Relaxed structures: P21/m MoTe2(001) on P63/mmc Ru(0001)

2 cells of MoTe2(001) on 7 of Ru(0001), with [1-10] along [5-4-10]; the film is strained by +2.1% and −2.3% in the plane and +0.3% along its normal. The learned potential PET-MAD placed the film on the substrate, for up to three pairs of terminations. DFT then relaxed up to 6 Å on each side of the interface, with the rest of the substrate held and the rest of the film rigid, and the same atoms of each slab alone.

The interface (8 Mo, 42 Ru and 16 Te atoms), relaxed in r2SCAN+rVV10:
66
Lattice="-1.3496 7.0126 0 -5.3983 -4.6751 0 0 0 38.4" pbc="T T F"
Ru -5.397 -3.118 7.294
Ru -4.048 -0.78 7.294
Ru -1.349 -0.78 7.294
Ru -5.397 1.557 7.294
Ru -2.698 1.557 7.294
Ru -4.048 3.895 7.294
Ru -1.349 3.895 7.294
Ru -5.398 -1.558 9.346
Ru -2.699 -1.558 9.346
Ru -4.049 0.779 9.346
Ru -1.349 0.78 9.346
Ru -5.398 3.117 9.346
Ru -2.699 3.117 9.346
Ru -1.349 5.455 9.346
Ru -5.399 -3.118 11.498
Ru -4.049 -0.78 11.498
Ru -1.35 -0.78 11.498
Ru -5.399 1.557 11.498
Ru -2.7 1.557 11.498
Ru -4.049 3.895 11.498
Ru -1.35 3.895 11.498
Ru -5.398 -1.561 13.645
Ru -2.701 -1.552 13.64
Ru -4.053 0.777 13.639
Ru -1.349 0.778 13.646
Ru -5.405 3.119 13.645
Ru -2.701 3.115 13.644
Ru -1.354 5.455 13.65
Ru -5.411 -3.11 15.772
Ru -4.046 -0.778 15.775
Ru -1.352 -0.771 15.787
Ru -2.701 1.544 15.76
Ru -5.397 1.56 15.764
Ru -4.057 3.913 15.76
Ru -1.334 3.886 15.776
Ru -2.702 -1.55 17.821
Ru -4.057 0.785 17.816
Ru -5.413 3.115 17.793
Ru -2.697 3.104 17.76
Ru -1.334 5.458 17.804
Ru -5.36 -1.56 17.865
Ru -1.377 0.8 17.885
Te -2.595 4.493 19.992
Te -5.086 1.961 20.176
Te -4.693 -1.47 20.582
Te -1.795 0.954 20.601
Mo -6.324 0.299 22.002
Mo -3.291 2.889 22.014
Mo -2.314 -1.348 22.127
Mo -4.871 -3.755 22.226
Te -3.911 0.54 23.456
Te -1.094 2.783 23.634
Te -4.504 4.042 24.135
Te -1.908 6.334 24.107
Te -5.486 -0.347 27.123
Te -2.787 1.991 27.123
Te -4.796 -3.87 27.72
Te -2.097 -1.532 27.72
Mo -4.548 1.292 29.07
Mo -1.849 3.63 29.07
Mo -4.431 -1.56 29.281
Mo -1.732 0.778 29.281
Te -4.179 3.6 30.664
Te -1.48 5.937 30.664
Te -3.486 0.078 31.23
Te -0.787 2.415 31.23

The strained slab of P21/m MoTe2(001) alone (8 Mo and 16 Te atoms), relaxed in r2SCAN+rVV10:
24
Lattice="-1.3496 7.0126 0 -5.3983 -4.6751 0 0 0 25.6" pbc="T T F"
Te -5.357 2.257 7.142
Te -2.652 4.592 7.149
Te -4.704 -1.218 7.735
Te -2.011 1.121 7.726
Mo -6.308 0.637 9.089
Mo -3.619 2.971 9.085
Mo -5.071 -3.536 9.306
Mo -2.356 -1.188 9.307
Te -1.275 2.999 10.648
Te -3.967 0.661 10.655
Te -3.325 -2.81 11.247
Te -0.619 -0.479 11.258
Te -5.532 -0.262 14.212
Te -2.833 2.075 14.212
Te -4.842 -3.785 14.809
Te -2.143 -1.448 14.809
Mo -4.594 1.377 16.159
Mo -1.895 3.714 16.159
Mo -4.477 -1.476 16.37
Mo -1.778 0.862 16.37
Te -4.225 3.684 17.753
Te -1.526 6.022 17.753
Te -3.532 0.162 18.318
Te -0.833 2.5 18.318

The interface (8 Mo, 42 Ru and 16 Te atoms), relaxed in r2SCAN+rVV10:
66
Lattice="-1.3496 7.0126 0 -5.3983 -4.6751 0 0 0 38.4" pbc="T T F"
Ru -5.397 -3.118 7.287
Ru -4.048 -0.78 7.287
Ru -1.349 -0.78 7.287
Ru -5.397 1.557 7.287
Ru -2.698 1.557 7.287
Ru -4.048 3.895 7.287
Ru -1.349 3.895 7.287
Ru -5.398 -1.558 9.339
Ru -2.699 -1.558 9.339
Ru -4.049 0.779 9.339
Ru -1.349 0.78 9.339
Ru -5.398 3.117 9.339
Ru -2.699 3.117 9.339
Ru -1.349 5.455 9.339
Ru -5.399 -3.118 11.491
Ru -4.049 -0.78 11.491
Ru -1.35 -0.78 11.491
Ru -5.399 1.557 11.491
Ru -2.7 1.557 11.491
Ru -4.049 3.895 11.491
Ru -1.35 3.895 11.491
Ru -5.401 -1.562 13.632
Ru -2.697 -1.56 13.638
Ru -4.05 0.776 13.636
Ru -1.348 0.776 13.637
Ru -5.399 3.122 13.632
Ru -2.703 3.116 13.642
Ru -1.355 5.456 13.637
Ru -5.393 -3.119 15.769
Ru -4.047 -0.796 15.753
Ru -1.36 -0.775 15.765
Ru -2.682 1.545 15.768
Ru -5.404 1.574 15.754
Ru -4.05 3.902 15.78
Ru -1.345 3.897 15.755
Ru -5.403 -1.556 17.807
Ru -4.042 0.764 17.755
Ru -5.399 3.123 17.819
Ru -2.68 3.118 17.792
Ru -1.361 5.45 17.787
Ru -2.721 -1.541 17.878
Ru -1.308 0.774 17.856
Te -3.901 2.15 19.988
Te -0.993 4.288 20.166
Te -3.101 -1.395 20.598
Te -0.597 0.853 20.569
Mo -4.598 0.539 22.003
Mo -2.226 2.627 21.992
Mo -4.967 3.315 22.126
Mo -2.127 5.584 22.218
Te -5.214 -1.81 23.453
Te -2.398 0.435 23.623
Te -5.8 1.678 24.129
Te -3.2 3.974 24.101
Te -3.571 -0.945 27.132
Te -0.872 1.392 27.132
Te -4.223 2.527 27.72
Te -1.524 4.864 27.72
Mo -5.324 -1.654 29.082
Mo -2.625 0.683 29.082
Mo -5.213 -4.512 29.284
Mo -2.514 -2.175 29.284
Te -4.963 0.655 30.675
Te -2.264 2.992 30.675
Te -4.269 -2.874 31.236
Te -1.569 -0.537 31.236

The strained slab of P21/m MoTe2(001) alone (8 Mo and 16 Te atoms), relaxed in r2SCAN+rVV10:
24
Lattice="-1.3496 7.0126 0 -5.3983 -4.6751 0 0 0 25.6" pbc="T T F"
Te -3.679 1.939 7.146
Te -0.985 4.279 7.141
Te -3.032 -1.537 7.726
Te -0.328 0.799 7.734
Mo -4.641 0.314 9.082
Mo -1.934 2.654 9.085
Mo -4.73 3.168 9.308
Mo -2.043 5.497 9.307
Te -2.299 0.344 10.645
Te -4.992 -1.994 10.651
Te -5.687 1.535 11.247
Te -2.983 3.867 11.256
Te -3.455 -1.036 14.222
Te -0.755 1.302 14.222
Te -4.107 2.436 14.81
Te -1.408 4.774 14.81
Mo -5.208 -1.744 16.173
Mo -2.509 0.593 16.173
Mo -6.446 2.41 16.374
Mo -3.747 4.748 16.374
Te -4.846 0.565 17.765
Te -2.147 2.902 17.765
Te -4.152 -2.965 18.327
Te -1.453 -0.627 18.327
